Relaxed surfaces of CaLa2S4 (I-42d)

Miller indices refer to the conventional cell with roughly a = 8.7 Å, c = 8.7 Å. A slab's termination, or an adsorbate's site, needn't be the most stable one. Unless it was free, the lattice is the bulk crystal's, which may come from another functional.

A (100) slab (6 Ca, 12 La and 24 S atoms), relaxed in r2SCAN with the first 16 atoms held:
42
Lattice="8.6858 0 0 0 8.7503 0 0 0 28.6687" pbc="T T F"
S 1.572 3.902 12.163
S 2.771 7.036 12.163
La 2.171 1.094 12.674
S 8.059 0.473 13.108
S 4.97 1.715 13.108
La 7.547 3.281 13.707
La 5.481 7.657 13.707
S 4.97 4.848 14.307
S 8.059 6.09 14.307
La 2.171 5.469 14.74
S 1.572 2.661 15.252
S 2.771 8.277 15.252
Ca 0 0 15.879
Ca 4.343 2.188 15.879
S 7.114 2.661 16.506
S 5.915 8.277 16.506
S 5.428 8.293 7.951
La 6.385 5.813 8.543
S 0.505 5.972 8.767
S 3.762 4.923 8.873
La 2.917 7.672 9.291
La 1.333 3.327 9.472
S 0.524 0.565 9.873
S 3.609 1.679 10.112
La 6.376 0.934 10.348
S 7.106 3.688 10.633
S 6.012 6.925 11.061
Ca 4.409 4.281 11.521
Ca 0.052 6.605 11.562
La 6.516 5.47 16.897
S 3.754 4.873 17.325
S 0.594 6.067 17.324
La 1.277 3.355 18.271
La 3.076 7.591 18.251
S 0.56 0.391 18.802
S 3.789 1.796 18.798
La 6.516 1.092 18.862
S 7.304 3.835 19.666
S 5.725 7.107 19.672
Ca 8.424 6.445 19.949
Ca 4.613 4.502 19.952
S 2.168 5.455 20.376

A (100) slab (6 Ca, 12 La and 24 S atoms), relaxed in r2SCAN:
42
Lattice="8.6858 0 0 0 8.7503 0 0 0 28.6687" pbc="T T F"
Ca 4.811 2.28 8.168
S 7.339 3.019 8.364
S 5.385 8.353 8.376
La 6.542 5.707 9.129
S 3.806 4.79 9.213
S 0.593 6.125 9.519
La 1.115 3.38 9.989
La 3.07 7.625 9.971
S 0.674 0.572 10.646
S 3.691 1.735 10.599
La 6.584 1.069 10.979
S 7.063 3.903 11.564
S 5.92 7.075 11.557
Ca 4.329 4.323 12.143
Ca 0.006 6.59 12.234
S 1.537 3.92 12.77
S 2.795 7.049 12.763
La 2.149 1.115 13.252
S 8.031 0.472 13.721
S 4.94 1.714 13.731
La 7.502 3.281 14.334
La 5.443 7.657 14.334
S 4.94 4.849 14.938
S 8.031 6.091 14.947
La 2.149 5.448 15.417
S 1.537 2.642 15.899
S 2.795 8.264 15.906
Ca 0.006 8.723 16.435
Ca 4.329 2.24 16.525
S 7.063 2.659 17.105
S 5.92 8.238 17.112
La 6.584 5.493 17.689
S 0.674 5.991 18.023
S 3.691 4.828 18.069
La 1.115 3.182 18.68
La 3.07 7.688 18.698
S 0.593 0.438 19.15
La 6.542 0.856 19.539
S 3.806 1.773 19.456
S 7.339 3.544 20.304
S 5.385 6.96 20.293
Ca 4.811 4.282 20.5

A (100) slab (6 Ca, 12 La and 24 S atoms), relaxed in r2SCAN with the first 17 atoms held:
42
Lattice="8.6858 0 0 0 8.7503 0 0 0 28.235" pbc="T T F"
La 2.171 1.094 11.729
S 8.059 0.473 12.163
S 4.97 1.715 12.163
La 7.547 3.281 12.762
La 5.481 7.657 12.762
S 4.97 4.848 13.361
S 8.059 6.09 13.361
La 2.171 5.469 13.795
S 1.572 2.661 14.307
S 2.771 8.277 14.307
Ca 0 0 14.934
Ca 4.343 2.188 14.934
S 7.114 2.661 15.561
S 5.915 8.277 15.561
La 6.514 5.469 16.072
S 3.716 4.848 16.506
S 0.627 6.09 16.506
S 3.783 4.92 7.94
S 0.56 6.018 7.94
La 1.47 3.469 8.465
La 2.873 7.469 8.465
S 0.58 0.663 9.038
S 3.762 1.524 9.038
La 6.514 1.094 9.641
S 7.194 3.785 10.051
S 5.835 7.152 10.051
Ca 4.527 4.467 10.445
Ca 8.502 6.471 10.445
S 1.655 3.905 11.314
S 2.688 7.033 11.314
La 1.132 3.316 17.021
La 3.211 7.622 17.021
S 0.584 0.519 17.849
S 3.759 1.668 17.849
La 6.514 1.094 17.906
S 7.018 3.808 18.773
S 6.011 7.129 18.773
Ca 4.356 4.868 19.231
Ca 8.672 6.07 19.231
S 1.785 3.791 19.91
S 2.558 7.147 19.91
La 2.171 1.094 20.015

A (112) slab (6 Ca, 12 La and 24 S atoms), relaxed in r2SCAN with the first 18 atoms held:
42
Lattice="7.5408 0 0 0 12.2836 0 0 0 26.0743" pbc="T T F"
S 6.506 3.739 11.127
S 2.736 5.473 11.127
S 1.465 1.555 11.383
S 5.235 7.658 11.383
Ca 3.696 3.071 12.392
Ca 7.466 6.142 12.392
S 5.205 0.668 12.886
S 1.434 8.544 12.886
La 6.237 9.943 12.859
La 2.466 11.553 12.859
La 7.426 2.34 13.707
La 3.656 6.872 13.707
S 1.608 4.626 14.171
S 5.378 4.587 14.171
S 3.968 9.881 14.691
S 0.197 11.615 14.691
S 2.696 1.516 14.947
S 6.467 7.697 14.947
S 0.112 1.719 7.96
S 3.882 7.494 7.96
Ca 2.146 0.27 9.043
Ca 5.916 8.942 9.043
S 3.85 2.609 9.055
S 0.08 6.604 9.055
La 1.215 3.847 9.345
La 4.985 5.366 9.345
La 6.058 0.911 10.104
La 2.288 8.301 10.104
S 0.273 10.647 10.168
S 4.044 10.849 10.168
Ca 1.153 9.336 16.06
Ca 4.923 12.16 16.06
S 6.31 2.299 16.438
S 2.54 6.914 16.438
La 3.854 4.028 16.586
La 0.084 5.185 16.586
La 1.076 0.631 17.277
La 4.847 8.581 17.277
S 6.724 10.628 17.671
S 2.953 10.868 17.671
S 1.703 3.319 18.09
S 5.474 5.893 18.09

A (211) slab (6 Ca, 12 La and 24 S atoms), relaxed in r2SCAN with the first 16 atoms held:
42
Lattice="7.5408 0 0 0.0746 12.3291 0 0 0 26.2708" pbc="T T F"
S 0.999 7.56 11.35
S 4.8 9.305 11.37
S 6.032 5.351 11.642
S 2.267 11.535 11.63
La 7.538 9.978 12.597
La 3.81 6.895 12.683
S 5.962 0.07 13.134
Ca 1.232 1.5 13.084
La 5.042 3.003 13.062
S 2.231 4.489 13.159
Ca 7.541 6.119 13.971
La 3.768 10.78 13.993
S 2.088 8.437 14.433
S 5.858 8.417 14.399
S 3.463 1.38 14.9
S 7.264 3.125 14.921
S 2.454 3.263 7.963
S 7.027 5.587 8.164
S 3.693 11.401 8.25
La 1.678 0.848 9.106
La 4.922 4.033 9.089
S 7.471 10.494 9.509
S 3.58 6.509 9.576
Ca 6.259 7.686 9.648
La 2.513 9.288 9.561
La 1.209 4.734 10.145
Ca 5.269 12.126 10.378
S 7.067 2.22 10.55
S 3.446 2.17 10.939
S 4.767 5.316 15.242
S 0.985 11.351 15.749
La 2.43 3.766 16.106
La 6.273 0.834 16.307
Ca 3.758 7.622 16.488
La 7.28 8.878 16.716
S 1.153 6.251 16.782
S 4.782 10.729 16.84
Ca 2.688 0.385 17.426
La 6.374 4.604 17.54
S 4.476 2.549 17.909
S 0.702 2.241 17.96
S 5.669 7.235 18.316

A (001) slab (12 Ca, 24 La and 48 S atoms), relaxed in r2SCAN with the first 30 atoms held:
84
Lattice="8.6858 0 0 0 17.3716 0 0 0 28.7655" pbc="T T F"
Ca 0 4.343 12.195
Ca 0 13.029 12.195
S 2.771 3.716 12.668
S 5.915 4.97 12.668
S 2.771 12.402 12.668
S 5.915 13.656 12.668
La 5.481 2.171 13.289
La 3.204 6.514 13.289
La 5.481 10.857 13.289
La 3.204 15.2 13.289
S 2.771 0.627 13.91
S 5.915 8.059 13.91
S 2.771 9.313 13.91
S 5.915 16.745 13.91
Ca 0 0 14.383
Ca 0 8.686 14.383
S 8.059 2.771 14.856
S 0.627 5.915 14.856
S 8.059 11.456 14.856
S 0.627 14.601 14.856
La 2.171 3.204 15.477
La 6.514 5.481 15.477
La 2.171 11.89 15.477
La 6.514 14.167 15.477
S 4.97 2.771 16.097
S 3.716 5.915 16.097
S 4.97 11.456 16.097
S 3.716 14.601 16.097
Ca 4.343 0 16.57
Ca 4.343 8.686 16.57
Ca 4.342 -0.002 8.316
S 1.674 0.394 8.308
S 7.013 16.97 8.304
S 7.126 8.166 8.408
S 1.552 9.21 8.402
La 7.92 2.265 8.973
La 0.789 6.59 8.981
La 7.891 10.779 8.988
La 0.765 15.108 8.979
S 7.008 4.856 9.422
S 1.676 12.516 9.43
S 1.637 3.724 9.479
S 7.046 13.646 9.486
Ca 4.329 4.386 10.28
Ca 4.355 12.985 10.273
S 4.963 1.668 10.374
S 3.725 15.701 10.385
S 3.621 7.009 10.471
S 5.063 10.367 10.482
La 6.373 7.599 10.972
La 2.311 9.758 10.964
La 2.186 1.169 11.086
La 6.503 16.215 11.082
S 8.066 1.567 11.694
S 0.522 7.085 11.712
S 8.165 10.295 11.725
S 0.619 15.794 11.706
S 1.607 0.56 17.02
S 7.08 8.121 17.043
S 7.118 16.783 17.047
S 1.568 9.279 17.071
La 7.54 10.854 17.685
La 1.149 15.198 17.692
La 7.591 2.332 17.809
La 1.092 6.364 17.801
S 1.679 3.616 18.307
S 7.006 5.062 18.312
S 1.67 12.406 18.379
S 7.016 13.662 18.377
Ca 4.341 4.353 18.48
Ca 4.346 13.017 18.486
S 4.903 1.662 19.295
S 3.784 7.02 19.312
S 4.93 10.323 19.308
S 3.756 15.738 19.291
La 2.187 0.848 19.759
La 6.5 7.844 19.774
La 2.191 9.42 19.781
La 6.496 16.629 19.764
S 8.219 1.473 20.344
S 0.466 7.204 20.349
S 8.238 10.407 20.463
Ca 8.685 13.028 20.454
S 0.45 15.654 20.459
